Relaxed crystal structures

Mn2CuGa (P4/mmm), relaxed in r2SCAN:
{"group": "P4/mmm", "cell": {"a": 3.127, "c": 5.623}, "sites": [["Mn", "2h", 0.5, 0.5, 0.2591], ["Ga", "1a", 0, 0, 0], ["Cu", "1b", 0, 0, 0.5]]}

Mn4Zn5Ga (P4/m), relaxed in r2SCAN:
{"group": "P4/m", "cell": {"a": 6.897, "c": 5.954}, "sites": [["Mn", "8l", 0.198, 0.3985, 0.2549], ["Zn", "2g", 0, 0, 0.2268], ["Zn", "4j", 0.1022, 0.6914, 0], ["Zn", "4k", 0.0934, 0.7151, 0.5], ["Ga", "1c", 0.5, 0.5, 0], ["Ga", "1d", 0.5, 0.5, 0.5]]}
